Relaxed surfaces of RbMgH12AsO10 (Pmn21)

Miller indices refer to the conventional cell with roughly a = 7.1 Å, b = 6.3 Å, c = 11.5 Å. A slab's termination, or an adsorbate's site, needn't be the most stable one. Unless it was free, the lattice is the bulk crystal's, which may come from another functional.

A (110) slab (6 As, 72 H, 6 Mg, 60 O and 6 Rb atoms), relaxed in r2SCAN+rVV10:
150
Lattice="9.2592 0 0 0 11.3691 0 0 0 30.8243" pbc="T T F"
H 7.933 1.026 8.11
H 5.936 3.102 8.173
O 3.214 3.961 8.558
H 4.202 3.65 8.737
O 8.05 1.353 9.006
H 8.757 2.04 8.957
H 8.856 6.246 9.02
O 5.594 3.223 9.062
H 1.865 7.565 9.199
O 0.622 3.486 9.396
H 4.093 0.876 9.494
O 4.98 0.437 9.608
O 2.496 1.451 9.618
As 2.251 3.089 9.684
H 0.249 4.952 9.66
O 9.144 5.89 9.864
O 1.632 8.207 9.877
H 4.73 10.887 9.857
H 8.159 9.088 9.964
H 2.512 8.697 10.051
Mg 6.317 1.825 10.321
O 3.916 9.358 10.313
H 8.622 3.255 10.468
O 8.016 8.415 10.635
Rb 6.048 5.454 10.7
O 7.823 3.113 11.034
O 2.713 3.694 11.219
H 7.241 8.746 11.195
Mg 0.415 7.29 11.349
Rb 0.924 0.147 11.457
H 4.142 2.986 11.558
H 2.167 5.179 11.648
O 7.093 0.437 11.718
O 4.987 2.514 11.824
As 4.45 8.885 11.825
H 8.1 3.441 11.934
H 6.625 10.948 11.873
O 1.932 6.074 12.026
H 2.806 6.561 12.018
O 4.319 7.214 12.054
O 6.07 9.344 12.108
H 7.219 0.855 12.608
H 5.335 2.992 12.628
H 2.062 3.163 12.575
O 1.028 8.767 12.609
O 8.264 6.533 12.696
H 1.979 9.044 12.757
H 4.102 1.288 12.896
H 8.346 5.594 13.039
O 3.473 9.636 13.013
H 3.587 11.203 13.308
O 1.623 2.938 13.447
H 0.712 3.336 13.4
O 8.52 4.033 13.36
H 7.765 7.044 13.36
H 4.676 6.579 13.501
H 0.599 8.892 13.501
O 3.615 0.797 13.588
H 6.472 8.757 13.59
O 5.864 3.742 13.969
O 7.545 1.551 14.148
H 5.298 5.281 14.215
H 9.062 0.917 14.347
O 0.689 0.463 14.417
As 7.42 3.213 14.369
O 4.836 6.14 14.388
O 6.781 8.352 14.453
H 3.798 9.041 14.462
H 7.67 8.766 14.639
H 0.465 10.895 14.65
Mg 2.277 1.696 14.937
H 4.552 3.235 14.888
O 9.196 9.334 14.876
Rb 1.993 5.56 15.044
O 3.756 3.036 15.439
O 4.017 8.721 15.385
Rb 5.78 11.244 15.781
O 7.836 3.649 15.949
Mg 5.496 7.38 15.888
H 3.221 8.92 15.937
H 0.103 3.082 16.186
H 7.308 5.21 16.174
O 2.937 0.455 16.436
O 0.991 2.667 16.371
H 3.975 3.357 16.363
O 7.084 6.148 16.408
H 7.97 6.601 16.477
As 0.352 8.897 16.456
H 2.475 10.965 16.609
O 0.228 7.235 16.676
O 1.909 9.426 16.855
H 1.301 3.072 17.234
O 4.158 6.481 17.236
H 3.096 0.894 17.323
H 7.173 3.207 17.323
O 6.149 8.622 17.378
H 7.06 9.021 17.424
H 0.007 1.36 17.465
H 4.186 5.519 17.516
O 8.512 9.718 17.464
O 4.3 3.951 17.811
H 8.685 11.279 17.785
H 3.671 6.973 17.928
O 8.767 0.849 18.128
H 5.794 3.359 18.067
O 6.744 3.082 18.216
H 0.554 6.539 18.217
H 2.437 8.677 18.197
H 5.711 8.848 18.25
O 1.703 3.659 18.716
O 5.841 0.389 18.798
H 4.966 0.876 18.807
O 3.453 1.529 18.771
H 8.932 9.125 18.89
As 3.323 3.2 18.999
H 1.148 5.263 18.951
O 2.786 8.198 19.001
O 0.679 6.122 19.107
H 5.606 10.863 19.176
H 3.631 8.67 19.267
Rb 6.849 5.831 19.368
Mg 7.358 1.606 19.475
H 0.532 3.062 19.629
O 5.06 9.379 19.605
O 9.208 8.797 19.79
Rb 1.725 11.139 20.124
O 9.015 2.731 20.189
H 8.41 8.939 20.357
O 3.857 3.674 20.511
Mg 1.456 7.51 20.504
H 5.26 3.012 20.773
O 6.141 2.522 20.947
H 8.872 3.404 20.86
O 7.888 0.206 20.96
H 3.043 5.203 20.967
As 5.522 8.773 21.14
O 2.793 6.121 21.216
O 5.276 7.136 21.206
H 7.524 10.637 21.164
H 3.68 6.56 21.33
O 7.15 9.171 21.428
H 5.908 1.88 21.625
H 8.176 0.562 21.804
O 8.981 7.037 21.819
O 2.178 8.908 21.763
H 8.275 7.724 21.867
H 3.571 9.335 22.087
O 4.559 9.645 22.266
H 9.099 6.71 22.714
H 1.837 8.787 22.652

A (110) slab (10 As, 120 H, 10 Mg, 100 O and 10 Rb atoms), relaxed in r2SCAN+rVV10 with the first 100 atoms held:
250
Lattice="9.2592 0 0 0 11.3691 0 0 0 40.0174" pbc="T T F"
O 4.197 8.73 15.518
O 7.766 3.701 15.743
Rb 5.768 11.331 15.9
H 9.212 3.028 16.044
Mg 5.679 7.378 16
H 3.394 8.893 16.067
H 3.819 3.353 16.219
H 7.412 5.239 16.181
O 2.829 0.458 16.318
O 0.799 2.564 16.283
H 2.479 10.924 16.523
O 7.251 6.142 16.552
H 8.144 6.575 16.579
As 0.512 8.88 16.606
O 0.408 7.21 16.724
O 2.086 9.386 16.927
H 1.137 3.028 17.095
H 7.069 3.209 17.143
H 2.962 0.89 17.202
H 9.104 1.302 17.359
O 4.413 6.514 17.428
O 6.335 8.73 17.414
H 7.27 9.038 17.548
H 4.29 5.538 17.567
O 4.197 3.918 17.671
O 8.757 9.603 17.749
H 5.684 3.353 17.873
H 8.664 11.223 17.854
O 8.541 0.829 17.993
O 6.619 3.046 18.007
H 3.851 6.987 18.062
H 0.733 6.575 18.219
H 2.558 8.713 18.326
H 5.885 8.893 18.278
O 1.609 3.701 18.494
O 3.287 1.525 18.697
H 4.811 0.89 18.842
As 3.183 3.195 18.815
O 5.704 0.458 18.869
H 1.216 5.239 18.898
O 0.867 6.142 19.103
O 2.896 8.248 19.138
H 9.135 9.038 19.202
H 5.542 10.924 19.24
Mg 7.275 1.694 19.42
H 0.302 3.209 19.353
H 3.743 8.713 19.377
Rb 7.186 5.647 19.521
O 5.188 9.386 19.678
O 8.757 3.046 19.903
O 0.12 8.73 20.114
O 3.689 3.701 20.339
Rb 1.691 11.331 20.497
H 5.134 3.028 20.64
Mg 1.602 7.378 20.597
H 8.575 8.893 20.664
H 9.001 3.353 20.815
H 3.335 5.239 20.778
O 8.01 0.458 20.915
O 5.981 2.564 20.88
O 3.173 6.142 21.149
H 7.661 10.924 21.119
H 4.066 6.575 21.176
As 5.694 8.88 21.203
O 5.589 7.21 21.321
O 7.268 9.386 21.523
H 6.319 3.028 21.691
H 2.992 3.209 21.74
H 8.144 0.89 21.798
H 5.026 1.302 21.955
O 0.336 6.514 22.024
O 2.258 8.73 22.011
H 3.193 9.038 22.144
H 0.213 5.538 22.163
O 0.12 3.918 22.268
O 4.68 9.603 22.346
H 1.607 3.353 22.47
H 4.587 11.223 22.451
O 4.464 0.829 22.59
O 2.542 3.046 22.603
H 9.032 6.987 22.659
H 5.915 6.575 22.816
H 7.739 8.713 22.922
H 1.808 8.893 22.874
O 6.791 3.701 23.091
O 8.469 1.525 23.293
H 0.733 0.89 23.438
As 8.364 3.195 23.411
O 1.626 0.458 23.465
H 6.398 5.239 23.494
O 6.048 6.142 23.699
O 8.078 8.248 23.734
H 5.058 9.038 23.799
H 1.465 10.924 23.836
Mg 3.198 1.694 24.017
H 5.483 3.209 23.95
H 8.924 8.713 23.974
Rb 3.109 5.647 24.117
O 1.111 9.386 24.275
O 4.68 3.046 24.5
H 7.779 0.933 7.924
H 5.932 3.138 8.101
O 3.178 3.908 8.47
H 4.165 3.596 8.655
O 7.936 1.222 8.827
H 8.646 1.894 8.777
O 5.55 3.18 8.981
H 8.803 6.264 9.115
H 1.826 7.674 9.245
O 0.582 3.5 9.297
H 4.006 0.803 9.412
O 4.894 0.366 9.522
O 2.413 1.416 9.538
As 2.194 3.061 9.594
H 0.244 4.96 9.672
O 9.157 5.893 9.927
H 4.662 10.837 9.852
O 1.643 8.27 9.979
H 8.176 9.1 10.034
Mg 6.255 1.741 10.199
H 2.555 8.706 10.167
H 8.602 3.152 10.29
O 3.94 9.318 10.44
O 8.078 8.435 10.721
Rb 6.031 5.328 10.784
O 7.81 2.957 10.859
O 2.667 3.654 11.135
H 7.288 8.728 11.281
Rb 0.92 0.025 11.374
H 4.074 2.904 11.439
Mg 0.457 7.285 11.419
O 7.049 0.366 11.61
H 2.196 5.153 11.591
O 4.918 2.428 11.71
H 8.048 3.327 11.753
H 6.606 10.875 11.82
As 4.497 8.829 11.942
O 1.989 6.041 12.003
H 2.874 6.509 12.029
O 4.376 7.156 12.161
O 6.116 9.293 12.203
H 7.164 0.816 12.484
H 5.238 2.91 12.522
H 1.954 3.159 12.483
H 3.968 1.237 12.771
O 8.337 6.539 12.765
O 1.083 8.704 12.769
H 2.031 8.996 12.912
H 8.32 5.564 13.001
O 8.356 3.993 13.136
O 3.535 9.568 13.147
O 1.491 2.962 13.349
H 0.577 3.34 13.257
H 3.512 11.162 13.288
O 3.422 0.78 13.441
H 7.839 7.033 13.444
H 4.75 6.578 13.648
H 0.647 8.867 13.646
H 6.586 8.717 13.68
O 5.721 3.719 13.847
O 7.41 1.535 14.039
H 8.927 0.885 14.224
As 7.294 3.203 14.204
O 0.558 0.439 14.284
H 5.3 5.245 14.302
O 4.931 6.138 14.529
O 6.925 8.29 14.519
H 3.942 9.018 14.593
H 4.393 3.21 14.75
H 0.372 10.904 14.654
Mg 2.121 1.674 14.814
H 7.78 8.752 14.751
Rb 1.999 5.577 14.958
O 9.254 9.378 15.073
O 3.588 3.039 15.3
O 5.289 8.724 24.718
O 8.883 3.693 24.944
Rb 6.878 11.261 25.06
Mg 6.756 7.359 25.203
H 1.097 3.067 25.266
H 4.484 8.895 25.267
H 4.935 3.334 25.424
H 8.505 5.22 25.363
O 3.946 0.453 25.488
O 1.952 2.605 25.498
O 8.319 6.124 25.734
H 3.577 10.93 25.715
H 9.209 6.569 25.793
As 1.583 8.887 25.814
O 1.467 7.22 25.978
O 3.156 9.403 26.17
H 2.291 3.033 26.338
H 4.127 0.894 26.37
H 8.23 3.183 26.371
H 1.038 1.348 26.573
O 5.455 6.464 26.576
H 5.364 5.478 26.729
O 7.386 8.647 26.668
H 8.3 9.024 26.761
O 5.342 3.883 26.87
O 0.521 9.677 26.881
H 0.557 11.248 27.017
H 6.845 3.311 27.105
O 7.794 3.02 27.248
H 4.908 6.922 27.246
O 0.54 0.854 27.253
H 1.713 6.501 27.533
H 3.639 8.594 27.496
H 6.922 8.844 27.535
O 2.761 3.609 27.814
O 4.501 1.472 27.856
O 6.888 0.356 28.014
H 6.003 0.824 27.988
As 4.38 3.144 28.076
H 2.271 5.19 28.197
O 3.959 8.112 28.308
H 0.829 9.011 28.264
O 1.828 6.05 28.407
H 6.681 10.838 28.426
Mg 8.42 1.601 28.598
Rb 7.957 5.71 28.643
H 4.803 8.589 28.578
H 1.589 3.043 28.736
O 6.209 9.338 28.883
O 1.067 8.641 29.159
Rb 2.846 11.012 29.233
O 0.799 2.751 29.297
O 4.937 3.633 29.578
H 0.275 8.836 29.727
Mg 2.622 7.425 29.819
H 6.322 3.022 29.85
O 7.234 2.585 30.039
H 0.701 3.415 29.983
O 8.979 0.209 30.091
H 4.215 5.153 30.166
H 8.633 10.645 30.345
As 6.682 8.746 30.423
O 3.983 6.05 30.496
O 6.464 7.101 30.479
H 4.871 6.488 30.605
O 8.294 9.185 30.72
H 7.051 1.99 30.772
H 0.074 0.58 30.903
O 3.327 8.864 31.037
O 0.941 6.907 31.191
H 0.231 7.579 31.24
H 4.712 9.28 31.363
O 5.699 9.593 31.547
H 2.945 8.823 31.916
H 1.098 6.617 32.093
